Relaxed surfaces of Ta5N6 (C2/m)

Miller indices refer to the conventional cell with roughly a = 5.3 Å, b = 9.2 Å, c = 5.3 Å, beta = 109.5°. A slab's termination, or an adsorbate's site, needn't be the most stable one. Unless it was free, the lattice is the bulk crystal's, which may come from another functional.

A (131) slab (24 N and 20 Ta atoms), relaxed in RPBE:
44
Lattice="6.9461 0 0 -2.7077 8.201 0 0 0 21.7179" pbc="T T F"
N 4.129 1.393 7.413
N 2.915 5.467 7.397
N 0.093 6.857 7.352
N 0.005 0.019 7.504
N 1.293 2.699 7.594
N -1.232 4.178 7.561
Ta 2.237 0.716 7.695
Ta 6.1 2.087 7.71
Ta 0.895 4.899 7.689
Ta 4.833 6.097 7.722
Ta 2.134 7.505 7.756
Ta 2.738 5.452 9.629
N 2.172 0.631 9.703
Ta 4.244 1.407 9.682
Ta 1.397 2.741 9.737
N 0.667 4.841 9.741
N 4.837 6.149 9.742
Ta 0.081 0.116 9.842
N 3.496 3.445 9.827
Ta 5.589 4.042 9.752
N 2.23 7.532 9.806
N -0.648 2.068 9.886
N 0.05 6.855 11.832
Ta 2.029 0.607 11.876
N 4.119 1.392 11.912
N 2.852 5.479 11.891
N 6.884 0.092 12.015
N 1.512 2.775 11.976
N -1.265 4.083 11.977
Ta 0.759 4.882 11.966
Ta -1.995 6.183 11.981
Ta 2.104 7.517 12.035
Ta 3.61 3.472 12.089
Ta 6.819 0.007 14.023
Ta 4.215 1.418 13.961
Ta 1.516 2.827 13.996
Ta 5.453 4.025 14.029
Ta 0.249 6.837 14.008
N -1.891 6.225 14.124
N 2.105 0.704 14.214
N 0.634 4.746 14.157
N 3.433 3.456 14.321
N 2.22 7.53 14.305
N 6.256 2.066 14.365

A (131) slab with H added as an adsorbate (1 H, 24 N and 20 Ta atoms), relaxed in RPBE with the first 22 atoms held:
45
Lattice="6.9461 0 0 -2.7077 8.201 0 0 0 21.7179" pbc="T T F"
N 2.915 5.467 6.147
N 0.093 6.857 6.102
N 4.129 1.393 6.163
N 0.005 0.019 6.254
N 1.293 2.699 6.344
N -1.232 4.178 6.311
Ta 2.237 0.716 6.445
Ta 0.895 4.899 6.439
Ta 6.1 2.087 6.46
Ta 4.833 6.097 6.472
Ta 2.134 7.505 6.506
Ta 4.244 1.407 8.432
Ta 2.738 5.452 8.379
N 2.172 0.631 8.453
Ta 1.397 2.741 8.487
Ta 5.589 4.042 8.502
N 0.667 4.841 8.491
N 4.837 6.149 8.492
Ta 0.081 0.116 8.592
N -0.648 2.068 8.636
N 3.496 3.445 8.577
N 2.23 7.532 8.556
Ta 2.053 0.583 10.63
N 2.859 5.477 10.642
N 0.069 6.847 10.589
N 4.125 1.393 10.679
N 1.515 2.767 10.718
N -1.265 4.075 10.732
Ta 0.752 4.879 10.705
Ta -1.953 6.186 10.716
N 6.9 0.073 10.756
Ta 3.613 3.473 10.837
Ta 2.108 7.521 10.798
Ta 4.227 1.397 12.733
Ta 1.5 2.816 12.732
Ta 5.454 4.029 12.783
N -1.913 6.205 12.846
Ta 4.119 8.181 12.77
N 2.105 0.701 12.916
N 0.63 4.733 12.887
N 3.427 3.439 13.048
Ta 0.266 6.833 12.955
N 6.259 2.058 13.111
N 2.232 7.515 13.061
H 0.183 6.874 14.765

A (131) slab with H added as an adsorbate (1 H, 24 N and 20 Ta atoms), relaxed in RPBE with the first 22 atoms held:
45
Lattice="6.9461 0 0 -2.7077 8.201 0 0 0 21.7179" pbc="T T F"
N 2.915 5.467 6.147
N 0.093 6.857 6.102
N 4.129 1.393 6.163
N 0.005 0.019 6.254
N 1.293 2.699 6.344
N -1.232 4.178 6.311
Ta 2.237 0.716 6.445
Ta 0.895 4.899 6.439
Ta 6.1 2.087 6.46
Ta 4.833 6.097 6.472
Ta 2.134 7.505 6.506
Ta 4.244 1.407 8.432
Ta 2.738 5.452 8.379
N 2.172 0.631 8.453
Ta 1.397 2.741 8.487
Ta 5.589 4.042 8.502
N 0.667 4.841 8.491
N 4.837 6.149 8.492
Ta 0.081 0.116 8.592
N -0.648 2.068 8.636
N 3.496 3.445 8.577
N 2.23 7.532 8.556
N 4.109 1.381 10.649
N 0.046 6.861 10.59
N 6.866 0.115 10.727
Ta 2.031 0.612 10.652
N 1.521 2.781 10.717
N -1.262 4.088 10.714
Ta 0.773 4.889 10.709
N 2.869 5.482 10.65
Ta -1.985 6.198 10.718
Ta 3.609 3.473 10.831
Ta 2.091 7.502 10.754
Ta 6.838 0.133 12.718
Ta 4.2 1.427 12.703
Ta 1.566 2.851 12.74
Ta 5.507 3.948 12.755
Ta 0.296 6.831 12.789
N 0.642 4.751 12.934
N -1.938 6.229 12.939
N 2.103 0.709 13.001
N 2.228 7.541 13.015
N -0.672 2.078 13.074
N 3.482 3.483 13.084
H 4.241 5.947 13.566

A (10-1) slab (24 N and 20 Ta atoms), relaxed in RPBE:
44
Lattice="6.2099 0 0 0 9.3414 0 0 0 21.6136" pbc="T T F"
N 3.082 0 6.874
N 0.037 0 7.327
N 3.177 3.007 7.51
N 3.177 6.334 7.51
Ta 4.588 1.39 7.645
N 6.12 2.971 7.581
N 6.12 6.37 7.581
Ta 4.588 7.952 7.645
Ta 1.659 1.465 7.659
Ta 4.59 4.671 7.694
Ta 1.659 7.877 7.659
Ta 3.105 0 9.621
Ta 6.144 3.143 9.622
Ta 6.144 6.199 9.622
N 4.611 1.593 9.692
N 1.585 1.651 9.714
Ta 3.16 3.278 9.674
Ta 3.16 6.064 9.674
N 1.585 7.691 9.714
N 4.611 7.748 9.692
N 1.505 4.671 9.777
N 4.742 4.671 9.921
N 6.134 0 11.692
N 3.161 0 11.837
Ta 1.506 1.393 11.94
N 3.081 3.02 11.9
N 0.055 3.077 11.921
N 0.055 6.264 11.921
N 3.081 6.321 11.9
Ta 1.506 7.949 11.94
Ta 4.732 1.528 11.992
Ta 1.561 4.671 11.993
Ta 4.732 7.814 11.992
Ta 0.076 0 13.92
N 4.756 1.7 14.032
Ta 3.007 3.206 13.955
Ta 0.078 3.281 13.969
Ta 0.078 6.06 13.969
Ta 3.007 6.135 13.955
N 4.756 7.642 14.032
N 1.489 1.663 14.103
N 1.489 7.678 14.103
N 4.629 4.671 14.287
N 1.584 4.671 14.739

A (10-1) slab with H added as an adsorbate (1 H, 24 N and 20 Ta atoms), relaxed in RPBE with the first 22 atoms held:
45
Lattice="6.2099 0 0 0 9.3414 0 0 0 21.6136" pbc="T T F"
N 3.082 0 5.624
N 0.037 0 6.077
N 3.177 3.007 6.26
N 6.12 2.971 6.331
N 3.177 6.334 6.26
N 6.12 6.37 6.331
Ta 4.588 1.39 6.395
Ta 1.659 1.465 6.409
Ta 4.59 4.671 6.444
Ta 1.659 7.877 6.409
Ta 4.588 7.952 6.395
Ta 3.105 0 8.371
N 4.611 1.593 8.442
Ta 6.144 3.143 8.372
Ta 3.16 3.278 8.424
Ta 3.16 6.064 8.424
Ta 6.144 6.199 8.372
N 4.611 7.748 8.442
N 1.585 1.651 8.464
N 1.505 4.671 8.527
N 1.585 7.691 8.464
N 4.742 4.671 8.671
N 6.164 0.001 10.395
N 3.156 0.001 10.589
N 3.076 3.016 10.648
N 3.076 6.327 10.647
Ta 1.494 1.39 10.679
Ta 4.754 1.478 10.713
N 0.059 3.085 10.679
N 0.06 6.258 10.679
Ta 4.754 7.865 10.712
Ta 1.494 7.953 10.679
Ta 1.577 4.671 10.787
Ta 3.055 3.146 12.673
Ta 0.043 3.26 12.696
Ta 0.043 6.084 12.695
Ta 3.055 6.198 12.672
N 1.505 1.68 12.849
N 4.725 1.725 12.775
N 4.726 7.619 12.775
N 1.505 7.664 12.85
Ta 0.071 9.34 12.809
N 4.633 4.672 13.068
N 1.601 4.672 13.196
H 0.053 0.002 14.604

A (10-1) slab with H added as an adsorbate (1 H, 24 N and 20 Ta atoms), relaxed in RPBE with the first 22 atoms held:
45
Lattice="6.2099 0 0 0 9.3414 0 0 0 21.6136" pbc="T T F"
N 3.082 0 5.624
N 0.037 0 6.077
N 3.177 3.007 6.26
N 6.12 2.971 6.331
N 3.177 6.334 6.26
N 6.12 6.37 6.331
Ta 4.588 1.39 6.395
Ta 1.659 1.465 6.409
Ta 4.59 4.671 6.444
Ta 1.659 7.877 6.409
Ta 4.588 7.952 6.395
Ta 3.105 0 8.371
N 4.611 1.593 8.442
Ta 6.144 3.143 8.372
Ta 3.16 3.278 8.424
Ta 3.16 6.064 8.424
Ta 6.144 6.199 8.372
N 4.611 7.748 8.442
N 1.585 1.651 8.464
N 1.505 4.671 8.527
N 1.585 7.691 8.464
N 4.742 4.671 8.671
N 6.147 0 10.445
N 3.16 0 10.586
Ta 1.513 1.403 10.696
Ta 4.724 1.512 10.722
N 3.074 3.024 10.66
N 0.053 3.075 10.679
Ta 1.554 4.671 10.749
N 0.053 6.266 10.678
N 3.074 6.318 10.66
Ta 4.724 7.83 10.722
Ta 1.513 7.938 10.696
N 4.74 1.728 12.748
Ta 3.02 3.2 12.71
Ta 0.045 3.274 12.723
Ta 0.044 6.068 12.722
Ta 3.019 6.142 12.71
N 4.74 7.614 12.749
Ta 0.122 9.34 12.67
N 1.49 1.67 12.895
N 1.49 7.671 12.896
N 4.619 4.671 13.118
N 1.566 4.671 13.759
H 1.591 4.671 14.797
